Relaxed surfaces of V33B16Cr3As6 (I4)

Miller indices refer to the conventional cell with roughly a = 5.8 Å, c = 38.1 Å. A slab's termination, or an adsorbate's site, needn't be the most stable one. Unless it was free, the lattice is the bulk crystal's, which may come from another functional.

A (001) slab (6 As, 16 B, 3 Cr and 33 V atoms), relaxed in r2SCAN with the first 28 atoms held:
58
Lattice="5.7394 0 0 0 5.7394 0 0 0 32.4368" pbc="T T F"
As 0 0 12.666
As 2.87 2.87 12.666
V 3.831 0.961 13.894
V 0.961 1.909 13.894
V 4.778 3.831 13.894
V 1.909 4.778 13.894
V 0 0 15.365
B 2.203 0.666 15.364
B 5.073 2.203 15.364
V 2.87 2.87 15.367
B 0.666 3.536 15.364
B 3.536 5.073 15.364
V 3.83 0.962 16.834
V 0.962 1.91 16.834
V 4.778 3.83 16.834
V 1.91 4.778 16.834
As 0 0 18.048
As 2.87 2.87 18.065
V 1.887 0.968 19.303
V 4.771 1.887 19.303
V 0.968 3.852 19.303
V 3.852 4.771 19.303
B 3.531 0.651 20.744
B 0.651 2.208 20.744
B 5.088 3.531 20.744
B 2.208 5.088 20.744
Cr 0 0 20.759
V 2.87 2.87 20.756
As 0 0 7.264
As 2.87 2.87 7.264
V 1.838 1.032 8.537
V 4.707 1.838 8.537
V 1.032 3.902 8.537
V 3.902 4.707 8.537
B 3.516 0.646 9.948
B 0.646 2.224 9.948
B 5.093 3.516 9.948
B 2.224 5.093 9.948
V 0 0 9.968
V 2.87 2.87 9.968
V 1.898 0.971 11.428
V 4.768 1.898 11.428
V 0.971 3.841 11.428
V 3.841 4.768 11.428
V 1.849 1.009 22.233
V 4.73 1.849 22.233
V 1.009 3.89 22.233
V 3.89 4.73 22.233
Cr 0 0 23.734
B 3.511 0.645 23.74
B 0.645 2.229 23.74
Cr 2.87 2.87 23.742
B 5.094 3.511 23.74
B 2.229 5.094 23.74
V 1.841 1.026 25.102
V 4.714 1.841 25.102
V 1.026 3.899 25.102
V 3.899 4.714 25.102

A (001) slab (6 As, 16 B, 3 Cr and 33 V atoms), relaxed in r2SCAN with the first 26 atoms held:
58
Lattice="5.7394 0 0 0 5.7394 0 0 0 32.4735" pbc="T T F"
Cr 0 0 12.941
B 3.527 0.661 12.954
B 0.661 2.212 12.954
Cr 2.87 2.87 12.952
B 5.079 3.527 12.954
B 2.212 5.079 12.954
V 1.892 0.977 14.389
V 4.762 1.892 14.389
V 0.977 3.848 14.389
V 3.848 4.762 14.389
As 0 0 15.64
As 2.87 2.87 15.64
V 3.83 0.96 16.855
V 0.96 1.909 16.855
V 4.779 3.83 16.855
V 1.909 4.779 16.855
V 0 0 18.325
B 2.203 0.667 18.327
B 5.073 2.203 18.327
V 2.87 2.87 18.325
B 0.667 3.536 18.327
B 3.536 5.073 18.327
V 3.831 0.961 19.797
V 0.961 1.908 19.797
V 4.778 3.831 19.797
V 1.908 4.778 19.797
As 0 0 7.289
As 2.87 2.87 7.29
V 1.82 1.045 8.585
V 4.695 1.82 8.585
V 1.045 3.92 8.585
V 3.92 4.695 8.585
Cr 0 0 9.993
B 3.509 0.63 9.962
B 0.63 2.23 9.962
V 2.87 2.87 10.008
B 5.11 3.509 9.962
B 2.23 5.11 9.962
V 1.846 1.013 11.467
V 4.726 1.846 11.467
V 1.013 3.893 11.467
V 3.893 4.726 11.467
As 0 0 21.035
As 2.87 2.87 21.035
V 1.909 0.96 22.262
V 4.779 1.909 22.262
V 0.96 3.83 22.262
V 3.83 4.779 22.262
V 0 0 23.744
V 2.87 2.87 23.744
B 3.523 0.653 23.755
B 0.653 2.216 23.755
B 5.086 3.523 23.755
B 2.216 5.086 23.755
V 1.861 1.009 25.158
V 4.731 1.861 25.158
V 1.009 3.879 25.158
V 3.879 4.731 25.158
